Relaxed surfaces of Fe2Mn3Si3 (P63/mcm)

Miller indices refer to the conventional cell with roughly a = 6.9 Å, c = 4.7 Å. A slab's termination, or an adsorbate's site, needn't be the most stable one. Unless it was free, the lattice is the bulk crystal's, which may come from another functional.

A (0001) slab (12 Fe, 18 Mn and 18 Si atoms, net moment 79.7 μB), relaxed in r2SCAN:
48
Lattice="6.9191 0 0 -3.4595 5.9921 0 0 0 28.3857" pbc="T T F"
Fe 3.46 1.997 7.287
Si 1.354 2.399 8.223
Si -2.059 3.62 8.223
Si 0.705 5.965 8.223
Mn 1.733 0.022 8.446
Mn 6.034 1.49 8.446
Mn 2.612 4.481 8.446
Fe 0 3.995 9.334
Fe 3.46 1.997 9.556
Mn 5.265 0.003 10.681
Mn 0.83 1.431 10.681
Si -1.387 2.427 10.69
Si 2.051 3.577 10.69
Mn 4.284 4.558 10.681
Si -0.664 5.98 10.69
Fe 0 3.995 11.781
Fe 3.46 1.997 11.896
Mn -0.821 1.425 13.021
Si 1.391 2.413 13.017
Si -2.065 3.581 13.017
Mn 2.636 4.568 13.021
Mn -1.815 5.991 13.021
Si 0.674 5.99 13.017
Fe 3.46 1.997 14.234
Fe 0 3.995 14.151
Si 2.785 0.002 15.369
Mn 5.274 0.001 15.364
Mn 0.823 1.424 15.364
Si 5.525 2.411 15.369
Si 2.068 3.579 15.369
Mn 4.281 4.567 15.364
Fe 0 3.995 16.49
Fe 3.46 1.997 16.605
Si 4.123 0.012 17.695
Mn -0.825 1.434 17.705
Si 1.408 2.415 17.695
Si 4.847 3.565 17.695
Mn 2.63 4.561 17.705
Mn -1.805 5.989 17.705
Fe 0 3.995 18.83
Fe 3.46 1.997 19.051
Mn 0.848 1.511 19.94
Mn -2.574 4.502 19.94
Mn 1.727 5.97 19.94
Si 2.755 0.027 20.163
Si 5.518 2.372 20.163
Si 2.105 3.593 20.163
Fe 0 3.995 21.098

A (0001) slab (12 Fe, 18 Mn and 18 Si atoms, net moment 81.1 μB), relaxed in r2SCAN with the first 16 atoms held:
48
Lattice="6.9191 0 0 -3.4595 5.9921 0 0 0 27.2102" pbc="T T F"
Si 2.783 0 11.842
Mn 5.27 0 11.842
Mn 0.825 1.428 11.842
Si -1.391 2.41 11.842
Si 2.068 3.582 11.842
Mn -2.635 4.564 11.842
Fe 3.46 1.997 13.017
Fe 0 3.995 13.017
Mn 1.649 0 14.193
Si 4.136 0 14.193
Mn -0.825 1.428 14.193
Si 1.391 2.41 14.193
Si -2.068 3.582 14.193
Mn 2.635 4.564 14.193
Fe 3.46 1.997 15.368
Fe 0 3.995 15.368
Si 2.757 0 7.199
Si -1.379 2.388 7.199
Si 2.081 3.604 7.199
Mn 5.229 0 7.304
Mn 0.845 1.464 7.304
Mn -2.615 4.528 7.304
Fe 3.46 1.997 8.171
Fe 0 3.995 8.171
Si 4.103 0 9.506
Si 1.408 2.438 9.506
Si -2.052 3.554 9.506
Mn 1.63 0 9.58
Mn -0.815 1.412 9.58
Mn 2.644 4.58 9.58
Fe 3.46 1.997 10.628
Fe 0 3.995 10.628
Si 2.773 0 16.516
Si -1.386 2.401 16.516
Si 2.073 3.591 16.516
Mn 5.236 0 16.626
Mn 0.841 1.457 16.626
Mn -2.618 4.535 16.626
Fe 3.46 1.997 17.743
Fe 0 3.995 17.743
Mn 1.813 0 18.823
Mn -0.906 1.57 18.823
Mn 2.553 4.422 18.823
Si 4.236 0 19.17
Si 1.341 2.323 19.17
Si -2.118 3.669 19.17
Fe 3.46 1.997 20.054
Fe 0 3.995 20.054

A (10-10) slab (8 Fe, 12 Mn and 12 Si atoms, net moment 54.7 μB), relaxed in r2SCAN:
32
Lattice="4.7019 0 0 0 6.9191 0 0 0 25.0922" pbc="T T F"
Si 1.175 1.935 7.017
Si 3.526 4.985 7.017
Fe 0 0 7.676
Fe 2.351 0 7.676
Mn 3.526 2.571 7.835
Mn 1.175 4.348 7.835
Mn 1.175 1.798 9.518
Mn 3.526 5.121 9.518
Si 3.526 0.743 9.553
Si 1.175 6.176 9.553
Mn 3.526 2.64 11
Mn 1.175 4.279 11
Fe 0 0 11.559
Fe 2.351 0 11.559
Si 1.175 2.069 11.939
Si 3.526 4.85 11.939
Si 3.526 1.391 13.153
Si 1.175 5.528 13.153
Fe 0 3.46 13.533
Fe 2.351 3.46 13.533
Mn 1.175 0.82 14.092
Mn 3.526 6.1 14.092
Si 1.175 2.717 15.539
Si 3.526 4.203 15.539
Mn 3.526 1.661 15.574
Mn 1.175 5.258 15.574
Mn 1.175 0.889 17.257
Mn 3.526 6.03 17.257
Fe 0 3.46 17.416
Fe 2.351 3.46 17.416
Si 3.526 1.525 18.075
Si 1.175 5.394 18.075

A (10-12) slab (20 Fe, 30 Mn and 30 Si atoms, net moment 139.2 μB), relaxed in r2SCAN:
80
Lattice="6.9191 0 0 0 12.8735 0 0 0 24.7946" pbc="T T F"
Si 1.412 4.438 7.187
Si 2.048 10.875 7.187
Mn 6.123 3.56 7.59
Mn 4.255 9.997 7.59
Fe 6.87 6.248 7.672
Fe 3.509 12.685 7.672
Si 4.194 2.104 7.865
Si 6.184 8.54 7.865
Mn 1.767 2.205 8.115
Mn 1.692 8.642 8.115
Fe 3.483 4.319 8.357
Fe 6.896 10.755 8.357
Si 2.118 6.313 8.636
Si 1.342 12.75 8.636
Mn 6.033 0.777 8.654
Mn 4.346 7.214 8.654
Si 5.524 5.211 9.314
Si 4.855 11.647 9.314
Fe 3.434 0.7 9.82
Mn 0.87 4.406 9.752
Fe 0.025 7.137 9.82
Mn 2.59 10.843 9.752
Mn 5.227 2.987 10.223
Mn 5.152 9.424 10.223
Si 2.766 3.003 10.26
Si 0.694 9.439 10.26
Fe 3.448 5.297 10.526
Fe 0.012 11.734 10.526
Mn 0.807 1.653 10.713
Mn 2.653 8.089 10.713
Si 5.511 0.759 11.119
Si 4.868 7.196 11.119
Si 1.389 6.116 11.539
Si 2.071 12.553 11.539
Mn 6.087 5.175 11.869
Mn 4.291 11.611 11.869
Fe 3.457 1.576 12.047
Fe 0.002 8.012 12.047
Mn 1.629 3.864 12.397
Si 4.112 3.864 12.397
Mn 1.831 10.301 12.397
Si 6.267 10.301 12.397
Fe 3.457 6.152 12.747
Fe 0.002 12.589 12.747
Mn 6.087 2.553 12.925
Mn 4.291 8.99 12.925
Si 1.389 1.612 13.255
Si 2.071 8.049 13.255
Si 4.868 0.532 13.676
Si 5.511 6.969 13.676
Mn 0.807 6.075 14.082
Mn 2.653 12.512 14.082
Fe 3.448 2.43 14.269
Fe 0.012 8.867 14.269
Si 2.766 4.725 14.535
Si 0.694 11.162 14.535
Mn 5.227 4.741 14.571
Mn 5.152 11.178 14.571
Fe 0.025 0.591 14.974
Mn 0.87 3.322 15.042
Fe 3.434 7.027 14.974
Mn 2.59 9.758 15.042
Si 5.524 2.517 15.48
Si 4.855 8.954 15.48
Mn 4.346 0.514 16.141
Mn 6.033 6.951 16.141
Si 2.118 1.415 16.159
Si 1.342 7.851 16.159
Fe 3.483 3.409 16.438
Fe 6.896 9.846 16.438
Mn 1.767 5.523 16.68
Mn 1.692 11.96 16.68
Si 4.194 5.624 16.93
Si 6.184 12.061 16.93
Fe 6.87 1.48 17.123
Fe 3.509 7.916 17.123
Mn 6.123 4.168 17.205
Mn 4.255 10.605 17.205
Si 1.412 3.29 17.608
Si 2.048 9.726 17.608

A (11-22) slab (24 Fe, 36 Mn and 36 Si atoms, net moment 164.6 μB), relaxed in r2SCAN:
96
Lattice="8.3655 0 0 0 11.9842 0 0 0 25.1862" pbc="T T F"
Si 5.702 0 7.214
Mn 1.407 1.451 7.324
Mn 1.407 10.534 7.324
Si 5.01 3.606 7.494
Si 5.01 8.378 7.494
Fe 6.748 2.051 7.753
Fe 2.62 3.977 7.756
Mn 4.762 5.992 7.767
Fe 2.62 8.007 7.756
Fe 6.748 9.934 7.753
Si 0.268 3.558 7.852
Mn 0.491 5.992 7.905
Si 0.268 8.426 7.852
Si 7.984 0 8.105
Mn 4.036 1.455 8.271
Mn 4.036 10.529 8.271
Si 2.704 5.992 9.042
Mn 6.776 4.529 9.093
Mn 6.776 7.456 9.093
Si 2.169 2.407 9.507
Si 2.169 9.578 9.507
Mn 1.938 0 9.648
Fe 8.125 1.971 9.656
Fe 3.938 4.014 9.687
Fe 3.938 7.971 9.687
Fe 8.125 10.013 9.656
Mn 6.037 0 9.778
Si 5.763 2.426 9.889
Si 5.763 9.558 9.889
Mn 1.131 4.538 10.214
Mn 1.131 7.446 10.214
Si 5.221 5.992 10.275
Si 8.253 0 11.034
Mn 3.947 1.421 11.131
Mn 3.947 10.564 11.131
Si 7.64 3.578 11.411
Si 7.64 8.406 11.411
Fe 1.09 1.998 11.617
Fe 5.287 4.003 11.632
Mn 3.134 5.992 11.65
Mn 7.463 5.992 11.571
Fe 5.287 7.981 11.632
Fe 1.09 9.986 11.617
Si 2.916 3.579 11.818
Si 2.916 8.405 11.818
Mn 6.64 1.428 12.14
Mn 6.64 10.556 12.14
Si 2.314 0 12.217
Mn 1.069 4.564 13.047
Si 5.396 5.992 12.969
Mn 1.069 7.42 13.047
Si 4.793 2.413 13.369
Si 4.793 9.571 13.369
Mn 4.575 0 13.536
Mn 0.247 0 13.615
Fe 2.423 1.989 13.555
Fe 6.62 3.994 13.57
Fe 6.62 7.991 13.57
Fe 2.423 9.995 13.555
Si 0.07 2.414 13.775
Si 0.07 9.571 13.775
Mn 3.763 4.571 14.055
Mn 3.763 7.413 14.055
Si 7.822 5.992 14.152
Si 2.488 0 14.911
Mn 6.578 1.454 14.972
Mn 6.578 10.53 14.972
Si 1.946 3.566 15.297
Si 1.946 8.418 15.297
Mn 1.672 5.992 15.408
Fe 3.772 1.979 15.499
Fe 7.95 4.021 15.53
Mn 5.772 5.992 15.538
Fe 7.95 7.963 15.53
Fe 3.772 10.006 15.499
Si 5.541 3.586 15.679
Si 5.541 8.399 15.679
Si 5.006 0 16.144
Mn 0.934 1.464 16.093
Mn 0.934 10.521 16.093
Mn 3.673 4.537 16.915
Mn 3.673 7.447 16.915
Si 8.091 5.992 17.082
Mn 7.219 0 17.281
Si 7.441 2.434 17.334
Si 7.441 9.55 17.334
Mn 2.947 0 17.419
Fe 5.089 2.015 17.43
Fe 0.962 3.941 17.433
Fe 0.962 8.043 17.433
Fe 5.089 9.969 17.43
Si 2.7 2.386 17.693
Si 2.7 9.598 17.693
Mn 6.303 4.541 17.862
Mn 6.303 7.443 17.862
Si 2.007 5.992 17.972
